Relaxed structures from a DFT study of a Ge vacancy near the interface of pseudomorphic Si0.5Ge0.5 on Si(001)

They can include metastable forms and reference structures, such as a clean host or a free molecule. Learned potentials proposed many of the starting structures, and made any amorphous part.

A periodic cell (Ge59Si180, charge -2), relaxed in r2SCAN:
239
Lattice="12.174 0 0 0 12.174 0 0 0 33.1968" pbc="T T T"
Ge 7.91 0.593 0.707
Si 11.589 1.815 0.691
Si 3.043 3.019 0.745
Si 6.672 4.262 0.687
Ge 10.344 5.47 0.68
Ge 1.833 6.668 0.728
Si 5.465 7.962 0.701
Ge 9.117 9.16 0.715
Ge 0.63 10.308 0.714
Si 4.269 11.568 0.74
Ge 0.025 0.014 2.13
Si 3.65 1.2 2.131
Ge 7.247 2.446 2.13
Ge 10.993 3.623 2.116
Si 2.412 4.811 2.128
Ge 6.071 6.103 2.07
Ge 9.784 7.312 2.146
Si 1.23 8.49 2.142
Si 4.893 9.755 2.115
Si 8.482 10.956 2.144
Si 1.864 0.597 3.539
Si 5.442 1.776 3.542
Ge 9.126 3.031 3.543
Si 0.626 4.245 3.539
Ge 4.228 5.463 3.521
Ge 7.899 6.717 3.546
Si 11.637 7.868 3.537
Ge 3.061 9.133 3.533
Si 6.686 10.349 3.532
Ge 10.322 11.54 3.53
Si 0.024 6.051 4.909
Si 3.653 7.287 4.933
Si 7.289 8.546 4.922
Ge 10.995 9.681 4.934
Si 2.465 10.982 4.935
Si 6.075 12.15 4.929
Ge 9.726 1.196 5.01
Ge 1.221 2.412 4.965
Ge 4.858 3.604 4.967
Ge 8.497 4.861 4.989
Si 7.853 0.595 6.346
Ge 1.844 6.637 6.338
Ge 5.485 7.879 6.325
Si 4.265 11.56 6.317
Si 11.576 1.795 6.4
Si 3.035 3.031 6.391
Si 6.684 4.203 6.377
Ge 10.398 5.455 6.374
Ge 9.127 9.059 6.354
Ge 0.648 10.387 6.372
Si 7.266 2.394 7.732
Ge 8.55 10.962 7.742
Si 0.008 0.014 7.811
Ge 3.653 1.186 7.773
Si 10.995 3.604 7.756
Si 2.461 4.824 7.776
Ge 6.101 6.029 7.798
Si 9.733 7.248 7.799
Ge 1.202 8.485 7.783
Ge 4.844 9.733 7.753
Ge 9.125 2.996 9.101
Si 1.817 0.592 9.197
Si 5.491 1.84 9.159
Ge 0.634 4.204 9.197
Si 4.248 5.421 9.174
Si 7.953 6.646 9.182
Ge 11.538 7.845 9.244
Ge 3.028 9.081 9.246
Ge 6.707 10.338 9.178
Si 10.379 11.519 9.164
Si 4.841 3.618 10.54
Ge 6.104 0.038 10.594
Ge 9.741 1.161 10.562
Si 1.267 2.384 10.62
Ge 8.579 4.828 10.601
Si 0.051 6.013 10.649
Ge 7.324 8.466 10.594
Si 10.922 9.721 10.578
Si 2.397 10.955 10.564
Ge 3.625 7.172 10.676
Si 7.936 0.601 12.017
Ge 11.576 1.804 12.002
Si 3.071 3.056 11.978
Ge 6.668 4.206 11.96
Si 5.489 7.862 11.985
Si 9.145 9.134 11.992
Ge 0.59 10.309 11.975
Ge 4.208 11.587 11.967
Ge 10.46 5.346 12.095
Si 1.818 6.456 12.13
Si 3.618 1.25 13.344
Ge 4.88 9.716 13.345
Si 7.326 2.413 13.382
Ge 6.068 6.07 13.419
Ge 9.741 7.277 13.391
Ge 1.224 8.406 13.365
Si 8.575 10.957 13.363
Si 0.009 12.141 13.381
Si 2.34 4.612 13.61
Ge 11.208 3.557 13.681
Ge 1.711 0.942 14.744
Si 9.118 3.04 14.741
Ge 5.449 1.866 14.76
Si 4.2 5.479 14.773
Si 7.923 6.647 14.792
Ge 3.024 9.166 14.798
Ge 6.729 10.39 14.763
Si 10.384 11.518 14.751
Ge 11.61 7.751 14.86
Si 0.997 3.283 15.59
Ge 9.743 1.214 16.148
Ge 2.376 11.137 16.13
Si 6.072 0.039 16.17
Si 4.852 3.722 16.177
Si 8.538 4.843 16.158
Ge 0.122 5.736 16.207
Si 3.623 7.298 16.181
Ge 7.315 8.497 16.175
Si 10.977 9.702 16.161
Si 11.665 2.063 17.324
Si 2.875 3.189 17.332
Si 7.887 0.627 17.534
Si 6.693 4.296 17.515
Si 5.435 7.93 17.539
Si 9.155 9.161 17.547
Si 0.571 10.432 17.528
Si 4.244 11.644 17.527
Si 10.33 5.487 17.557
Si 1.814 6.744 17.575
Si 12.165 0.177 18.766
Si 3.566 1.359 18.771
Si 7.287 2.47 18.883
Si 10.921 3.663 18.891
Si 2.451 4.913 18.893
Si 6.081 6.114 18.897
Si 9.738 7.33 18.894
Si 1.207 8.599 18.883
Si 4.844 9.791 18.873
Si 8.512 10.991 18.89
Si 1.806 0.678 20.191
Si 5.413 1.89 20.189
Si 0.594 4.302 20.227
Si 11.564 7.958 20.246
Si 6.678 10.382 20.241
Si 10.364 11.662 20.186
Si 9.108 3.068 20.26
Si 4.26 5.509 20.266
Si 7.906 6.738 20.253
Si 3.03 9.186 20.25
Si 6.047 0.057 21.568
Si 9.721 1.25 21.613
Si 1.204 2.479 21.592
Si 4.866 3.685 21.618
Si 8.512 4.905 21.611
Si 12.172 6.124 21.603
Si 3.646 7.349 21.606
Si 7.289 8.563 21.612
Si 10.955 9.815 21.567
Si 2.418 11.028 21.581
Si 9.131 9.185 22.947
Si 7.883 0.641 22.952
Si 11.557 1.863 22.964
Si 3.03 3.076 22.966
Si 6.691 4.292 22.978
Si 10.344 5.516 22.966
Si 1.821 6.732 22.969
Si 5.468 7.95 22.977
Si 0.6 10.398 22.951
Si 4.244 11.611 22.956
Si 12.163 0.037 24.33
Si 3.643 1.254 24.333
Si 7.301 2.462 24.334
Si 10.952 3.687 24.332
Si 2.429 4.903 24.332
Si 6.078 6.119 24.337
Si 9.736 7.349 24.318
Si 1.207 8.565 24.321
Si 4.855 9.781 24.326
Si 8.502 10.992 24.324
Si 1.819 0.638 25.696
Si 5.473 1.852 25.696
Si 9.129 3.066 25.697
Si 0.604 4.292 25.698
Si 4.255 5.502 25.7
Si 7.913 6.726 25.69
Si 11.559 7.947 25.691
Si 3.034 9.163 25.69
Si 6.684 10.373 25.693
Si 10.334 11.596 25.69
Si 6.08 0.023 27.06
Si 9.736 1.241 27.067
Si 1.214 2.464 27.062
Si 4.868 3.674 27.063
Si 8.519 4.893 27.058
Si 12.168 6.118 27.06
Si 3.641 7.331 27.055
Si 7.296 8.544 27.058
Si 10.945 9.768 27.059
Si 2.428 10.984 27.058
Si 7.906 0.625 28.427
Si 11.567 1.844 28.429
Si 3.044 3.062 28.428
Si 6.696 4.275 28.428
Si 10.345 5.495 28.427
Si 1.822 6.719 28.427
Si 5.471 7.924 28.419
Si 9.121 9.15 28.427
Si 0.605 10.371 28.421
Si 4.256 11.582 28.423
Si 0.009 0.018 29.794
Si 3.648 1.231 29.792
Si 7.298 2.443 29.798
Si 10.957 3.666 29.794
Si 2.437 4.889 29.791
Si 6.076 6.096 29.79
Si 9.726 7.317 29.791
Si 1.213 8.547 29.789
Si 4.865 9.748 29.779
Si 8.515 10.975 29.796
Si 11.559 7.926 31.144
Si 10.355 11.58 31.149
Si 1.837 0.612 31.17
Si 5.466 1.834 31.166
Si 9.131 3.044 31.157
Si 0.619 4.262 31.155
Si 4.259 5.486 31.169
Si 7.897 6.702 31.157
Si 3.048 9.14 31.154
Si 6.683 10.355 31.151
Si 9.765 1.225 32.525
Si 1.234 2.438 32.538
Si 4.845 3.65 32.543
Si 8.483 4.859 32.51
Si 0.004 6.096 32.491
Si 3.667 7.322 32.525
Si 7.277 8.527 32.517
Si 10.955 9.75 32.504
Si 2.473 10.961 32.534
Si 6.057 12.168 32.521

A periodic cell (Ge59Si180, charge -1, net moment 1 μB), relaxed in r2SCAN:
239
Lattice="12.174 0 0 0 12.174 0 0 0 33.1968" pbc="T T T"
Ge 7.909 0.598 0.703
Si 11.589 1.819 0.689
Si 3.042 3.024 0.744
Si 6.672 4.265 0.684
Ge 10.344 5.472 0.68
Ge 1.831 6.672 0.727
Si 5.463 7.965 0.699
Ge 9.116 9.163 0.712
Ge 0.628 10.312 0.712
Si 4.267 11.573 0.737
Ge 0.026 0.021 2.124
Si 3.652 1.208 2.124
Ge 7.25 2.454 2.122
Ge 10.995 3.629 2.113
Si 2.41 4.819 2.124
Ge 6.072 6.109 2.064
Ge 9.784 7.318 2.14
Si 1.227 8.498 2.137
Si 4.892 9.763 2.107
Si 8.482 10.963 2.136
Si 1.863 0.614 3.529
Si 5.443 1.792 3.53
Ge 9.126 3.043 3.534
Si 0.623 4.26 3.534
Ge 4.226 5.479 3.51
Ge 7.897 6.729 3.534
Si 11.633 7.882 3.53
Ge 3.057 9.149 3.521
Si 6.683 10.364 3.518
Ge 10.32 11.555 3.519
Si 0.021 6.069 4.902
Si 3.648 7.308 4.916
Si 7.285 8.564 4.902
Ge 10.99 9.7 4.922
Si 2.467 11.002 4.92
Si 6.078 12.169 4.911
Ge 9.726 1.21 4.998
Ge 1.222 2.429 4.955
Ge 4.858 3.623 4.95
Ge 8.497 4.877 4.974
Si 7.852 0.612 6.332
Ge 1.843 6.663 6.324
Ge 5.478 7.91 6.301
Ge 9.116 9.086 6.334
Ge 0.644 10.417 6.348
Si 4.267 11.591 6.294
Si 11.573 1.817 6.385
Si 3.037 3.056 6.375
Si 6.681 4.227 6.357
Ge 10.391 5.484 6.362
Si 7.262 2.416 7.706
Si 10.99 3.631 7.735
Ge 4.852 9.772 7.724
Ge 8.536 10.98 7.732
Si 0.002 0.037 7.793
Ge 3.657 1.213 7.753
Si 2.467 4.853 7.756
Ge 6.097 6.062 7.762
Si 9.72 7.285 7.78
Ge 1.204 8.523 7.755
Si 5.496 1.859 9.14
Ge 9.115 3.026 9.072
Si 4.258 5.456 9.148
Si 10.368 11.54 9.14
Si 1.817 0.618 9.166
Ge 0.631 4.242 9.164
Si 7.929 6.695 9.154
Ge 11.529 7.91 9.204
Ge 3.034 9.141 9.203
Ge 6.695 10.366 9.18
Ge 9.698 1.177 10.522
Si 4.87 3.652 10.507
Ge 8.535 4.865 10.546
Si 2.398 10.995 10.547
Ge 6.09 0.069 10.599
Si 1.264 2.416 10.573
Si 0.043 6.078 10.578
Ge 3.659 7.247 10.609
Ge 7.314 8.497 10.601
Si 10.916 9.765 10.577
Ge 11.559 1.787 11.917
Si 3.095 3.068 11.907
Si 7.926 0.619 12.023
Ge 6.676 4.221 11.97
Ge 10.405 5.467 11.977
Si 1.819 6.615 12.004
Si 5.481 7.889 12
Si 9.138 9.175 11.99
Ge 0.591 10.375 11.965
Ge 4.188 11.622 11.975
Si 12.169 0.029 13.387
Si 3.614 1.31 13.35
Si 7.334 2.423 13.402
Ge 11.012 3.601 13.428
Si 2.429 4.786 13.377
Ge 6.048 6.073 13.431
Ge 9.713 7.314 13.387
Ge 1.221 8.482 13.36
Ge 4.871 9.751 13.359
Si 8.574 10.986 13.377
Ge 1.658 1.13 14.74
Ge 5.447 1.882 14.783
Si 9.135 3.018 14.788
Si 0.812 3.765 14.79
Si 4.181 5.48 14.804
Si 7.911 6.644 14.8
Ge 11.603 7.781 14.831
Ge 3.004 9.243 14.817
Ge 6.731 10.402 14.777
Si 10.394 11.535 14.766
Si 6.095 0.05 16.192
Ge 9.873 1.227 16.212
Si 4.72 3.669 16.228
Si 8.505 4.824 16.166
Ge 0.102 5.765 16.17
Si 3.61 7.329 16.181
Ge 7.315 8.496 16.183
Si 10.986 9.71 16.173
Ge 2.35 11.252 16.169
Si 7.942 0.625 17.542
Si 11.839 1.93 17.509
Si 2.797 2.999 17.5
Si 6.635 4.252 17.514
Si 5.438 7.909 17.549
Si 10.338 5.392 17.551
Si 1.839 6.658 17.573
Si 9.169 9.131 17.554
Si 0.581 10.407 17.56
Si 4.266 11.644 17.561
Si 12.155 0.062 18.914
Si 3.628 1.29 18.907
Si 7.294 2.445 18.898
Si 10.964 3.593 18.926
Si 2.452 4.835 18.928
Si 6.076 6.081 18.901
Si 9.767 7.277 18.879
Si 1.21 8.533 18.874
Si 4.844 9.762 18.884
Si 8.525 10.963 18.903
Si 7.921 6.693 20.243
Si 6.685 10.351 20.249
Si 1.828 0.607 20.274
Si 5.469 1.842 20.268
Si 9.12 3.04 20.274
Si 0.601 4.275 20.279
Si 4.265 5.471 20.283
Si 11.57 7.916 20.257
Si 3.031 9.134 20.255
Si 10.342 11.585 20.272
Si 6.081 0.004 21.619
Si 9.719 1.22 21.643
Si 1.213 2.439 21.63
Si 4.879 3.657 21.647
Si 8.518 4.875 21.625
Si 0.003 6.098 21.636
Si 3.653 7.31 21.623
Si 7.303 8.521 21.609
Si 10.949 9.745 21.618
Si 2.429 10.956 21.63
Si 7.9 0.604 22.998
Si 11.559 1.831 22.99
Si 3.04 3.046 22.992
Si 6.702 4.269 23.002
Si 10.344 5.488 22.989
Si 1.829 6.704 22.992
Si 5.48 7.917 22.983
Si 9.126 9.131 22.982
Si 0.601 10.348 22.987
Si 4.26 11.563 22.986
Si 3.651 1.218 24.349
Si 4.874 9.741 24.349
Si 12.167 0.003 24.35
Si 7.303 2.436 24.357
Si 10.953 3.659 24.351
Si 2.434 4.874 24.352
Si 6.084 6.094 24.356
Si 9.732 7.309 24.352
Si 1.214 8.527 24.353
Si 8.517 10.953 24.353
Si 1.823 0.612 25.709
Si 5.475 1.827 25.713
Si 9.131 3.043 25.716
Si 0.606 4.268 25.713
Si 4.259 5.481 25.715
Si 7.911 6.698 25.719
Si 11.56 7.917 25.715
Si 3.044 9.134 25.709
Si 6.694 10.345 25.717
Si 10.344 11.565 25.715
Si 6.086 0 27.074
Si 9.739 1.217 27.08
Si 1.217 2.441 27.072
Si 4.869 3.652 27.076
Si 8.519 4.867 27.079
Si 12.17 6.091 27.079
Si 3.647 7.307 27.073
Si 7.302 8.521 27.081
Si 10.953 9.742 27.08
Si 2.435 10.961 27.07
Si 7.909 0.609 28.439
Si 11.569 1.828 28.438
Si 3.043 3.047 28.437
Si 6.694 4.256 28.442
Si 10.345 5.477 28.441
Si 1.824 6.702 28.44
Si 5.473 7.907 28.434
Si 9.126 9.133 28.443
Si 0.612 10.353 28.433
Si 4.259 11.567 28.434
Si 0.012 0.004 29.8
Si 3.65 1.219 29.798
Si 7.299 2.428 29.808
Si 10.96 3.651 29.803
Si 2.438 4.875 29.8
Si 6.078 6.082 29.8
Si 9.73 7.303 29.802
Si 1.217 8.532 29.799
Si 4.867 9.736 29.789
Si 8.519 10.962 29.805
Si 1.837 0.606 31.174
Si 5.465 1.827 31.171
Si 9.131 3.037 31.162
Si 0.619 4.255 31.161
Si 4.258 5.479 31.175
Si 7.898 6.695 31.163
Si 11.56 7.919 31.151
Si 3.049 9.134 31.161
Si 6.684 10.349 31.157
Si 10.357 11.574 31.153
Si 9.768 1.221 32.526
Si 1.236 2.435 32.539
Si 4.845 3.647 32.545
Si 8.486 4.854 32.512
Si 0.005 6.091 32.493
Si 3.667 7.318 32.528
Si 7.278 8.523 32.519
Si 10.956 9.747 32.505
Si 2.473 10.958 32.535
Si 6.057 12.165 32.522

A periodic cell (Ge59Si180), relaxed in r2SCAN:
239
Lattice="12.174 0 0 0 12.174 0 0 0 33.1968" pbc="T T T"
Ge 7.908 0.598 0.702
Si 11.589 1.819 0.688
Si 3.042 3.024 0.743
Si 6.672 4.266 0.683
Ge 10.344 5.472 0.679
Ge 1.83 6.672 0.727
Si 5.463 7.966 0.698
Ge 9.116 9.163 0.711
Ge 0.627 10.312 0.711
Si 4.266 11.574 0.737
Ge 0.026 0.021 2.122
Si 3.651 1.21 2.123
Ge 7.249 2.454 2.12
Ge 10.995 3.629 2.111
Si 2.41 4.82 2.122
Ge 6.071 6.11 2.062
Ge 9.784 7.318 2.138
Si 1.226 8.499 2.135
Si 4.891 9.764 2.105
Si 8.481 10.963 2.134
Si 1.863 0.616 3.526
Si 5.444 1.794 3.527
Ge 9.125 3.044 3.531
Si 0.623 4.26 3.531
Ge 4.225 5.48 3.506
Ge 7.897 6.73 3.53
Si 11.632 7.882 3.527
Ge 3.056 9.152 3.518
Si 6.681 10.366 3.515
Ge 10.319 11.556 3.515
Ge 4.859 3.625 4.946
Si 0.02 6.069 4.898
Si 3.647 7.309 4.91
Si 7.285 8.565 4.896
Ge 10.989 9.702 4.916
Si 2.466 11.005 4.915
Si 6.079 12.172 4.906
Ge 9.725 1.21 4.994
Ge 1.222 2.43 4.952
Ge 8.495 4.878 4.969
Si 7.851 0.613 6.328
Ge 1.842 6.664 6.317
Ge 5.477 7.911 6.292
Ge 9.114 9.089 6.327
Ge 0.642 10.421 6.339
Si 4.268 11.595 6.287
Si 11.571 1.819 6.379
Si 3.037 3.059 6.369
Si 6.681 4.229 6.352
Ge 10.388 5.486 6.356
Ge 3.658 1.216 7.746
Si 7.261 2.417 7.701
Si 10.987 3.632 7.727
Si 2.468 4.856 7.75
Ge 1.203 8.527 7.742
Ge 4.855 9.775 7.713
Ge 8.534 10.981 7.728
Si 0 0.039 7.787
Ge 6.095 6.066 7.754
Si 9.716 7.288 7.771
Si 5.496 1.86 9.135
Ge 9.114 3.028 9.066
Si 4.26 5.457 9.143
Si 7.923 6.704 9.146
Si 10.366 11.542 9.136
Si 1.817 0.621 9.155
Ge 0.63 4.245 9.152
Ge 11.526 7.92 9.187
Ge 3.036 9.145 9.184
Ge 6.694 10.365 9.175
Ge 9.692 1.179 10.517
Si 4.873 3.652 10.503
Ge 8.525 4.87 10.531
Si 2.401 10.995 10.53
Ge 6.092 0.069 10.593
Si 1.263 2.419 10.56
Si 0.04 6.088 10.555
Ge 3.665 7.257 10.593
Ge 7.314 8.5 10.603
Si 10.915 9.767 10.57
Ge 11.559 1.791 11.906
Si 3.092 3.067 11.897
Ge 10.394 5.49 11.947
Ge 0.597 10.378 11.945
Si 7.924 0.621 12.023
Ge 6.678 4.221 11.969
Si 1.816 6.636 11.972
Si 5.479 7.886 11.999
Si 9.139 9.184 11.99
Ge 4.188 11.613 11.962
Si 3.616 1.303 13.333
Si 2.425 4.81 13.336
Ge 1.221 8.489 13.346
Si 0.004 0.03 13.368
Si 7.333 2.424 13.406
Ge 10.987 3.622 13.385
Ge 6.038 6.064 13.434
Ge 9.703 7.317 13.382
Ge 4.877 9.752 13.355
Si 8.583 10.997 13.381
Ge 1.673 1.106 14.729
Si 0.781 3.835 14.72
Ge 5.437 1.869 14.781
Si 9.144 3.031 14.787
Si 4.153 5.472 14.798
Si 7.901 6.643 14.798
Ge 11.597 7.799 14.815
Ge 3.01 9.228 14.806
Ge 6.74 10.402 14.776
Si 10.42 11.542 14.764
Si 6.142 0.06 16.192
Ge 9.981 1.267 16.197
Si 4.606 3.625 16.209
Si 8.455 4.812 16.167
Ge 0.074 5.784 16.15
Si 3.6 7.32 16.181
Ge 7.315 8.496 16.183
Si 10.998 9.718 16.174
Ge 2.38 11.238 16.156
Si 8.012 0.646 17.544
Si 6.56 4.224 17.515
Si 10.311 5.393 17.542
Si 5.434 7.902 17.546
Si 11.963 1.955 17.609
Si 2.674 2.939 17.596
Si 1.819 6.655 17.566
Si 9.176 9.133 17.55
Si 0.609 10.398 17.555
Si 4.299 11.635 17.557
Si 0.029 0.03 18.946
Si 3.622 1.241 18.939
Si 7.295 2.443 18.893
Si 10.983 3.632 18.947
Si 6.062 6.073 18.897
Si 9.763 7.278 18.879
Si 1.212 8.527 18.881
Si 4.852 9.753 18.886
Si 8.541 10.965 18.901
Si 2.408 4.847 18.952
Si 7.916 6.686 20.237
Si 6.693 10.35 20.246
Si 1.844 0.577 20.331
Si 5.476 1.84 20.274
Si 9.123 3.034 20.271
Si 0.59 4.296 20.333
Si 4.261 5.457 20.284
Si 11.568 7.917 20.261
Si 3.037 9.126 20.259
Si 10.347 11.59 20.278
Si 9.723 1.221 21.648
Si 1.215 2.435 21.649
Si 8.526 4.875 21.623
Si 3.648 7.3 21.625
Si 7.306 8.517 21.606
Si 10.956 9.745 21.622
Si 6.079 12.169 21.62
Si 4.879 3.65 21.653
Si 12.169 6.12 21.669
Si 2.44 10.926 21.666
Si 7.898 0.603 22.999
Si 11.557 1.829 23.003
Si 3.044 3.042 23.005
Si 6.708 4.265 23.001
Si 10.337 5.491 23.005
Si 1.833 6.708 23.01
Si 5.482 7.909 22.979
Si 9.126 9.132 22.98
Si 0.599 10.338 23.006
Si 4.27 11.554 23.003
Si 12.167 -0.001 24.36
Si 3.654 1.212 24.358
Si 7.305 2.434 24.36
Si 10.952 3.659 24.36
Si 2.437 4.872 24.362
Si 6.089 6.091 24.356
Si 9.729 7.313 24.361
Si 1.215 8.524 24.373
Si 4.88 9.729 24.357
Si 8.517 10.951 24.354
Si 1.824 0.61 25.716
Si 5.478 1.826 25.719
Si 9.13 3.041 25.722
Si 0.607 4.267 25.72
Si 4.264 5.479 25.719
Si 7.909 6.699 25.725
Si 11.558 7.914 25.726
Si 3.048 9.133 25.719
Si 6.697 10.34 25.722
Si 10.341 11.563 25.72
Si 9.738 1.215 27.085
Si 1.218 2.439 27.078
Si 4.871 3.651 27.081
Si 8.519 4.867 27.083
Si 12.169 6.089 27.087
Si 3.65 7.304 27.078
Si 7.303 8.52 27.089
Si 10.952 9.741 27.086
Si 2.437 10.961 27.077
Si 6.087 12.172 27.077
Si 7.908 0.607 28.442
Si 11.569 1.826 28.441
Si 3.044 3.047 28.44
Si 6.695 4.256 28.446
Si 10.344 5.475 28.446
Si 1.825 6.7 28.444
Si 5.473 7.907 28.44
Si 9.126 9.132 28.449
Si 0.612 10.353 28.437
Si 4.26 11.568 28.439
Si 0.012 0.004 29.803
Si 3.651 1.219 29.801
Si 7.299 2.428 29.81
Si 10.959 3.649 29.806
Si 2.438 4.874 29.803
Si 6.079 6.081 29.804
Si 9.73 7.301 29.806
Si 1.218 8.532 29.801
Si 4.867 9.736 29.793
Si 8.518 10.961 29.808
Si 1.837 0.607 31.175
Si 5.465 1.828 31.173
Si 9.131 3.036 31.163
Si 0.619 4.254 31.162
Si 4.258 5.479 31.177
Si 7.898 6.695 31.166
Si 11.561 7.918 31.152
Si 3.048 9.134 31.163
Si 6.683 10.349 31.159
Si 10.356 11.573 31.155
Si 9.767 1.221 32.527
Si 1.236 2.435 32.54
Si 4.845 3.648 32.546
Si 8.486 4.854 32.513
Si 0.006 6.091 32.494
Si 3.667 7.319 32.529
Si 7.278 8.523 32.52
Si 10.956 9.746 32.505
Si 2.472 10.959 32.535
Si 6.056 12.165 32.522
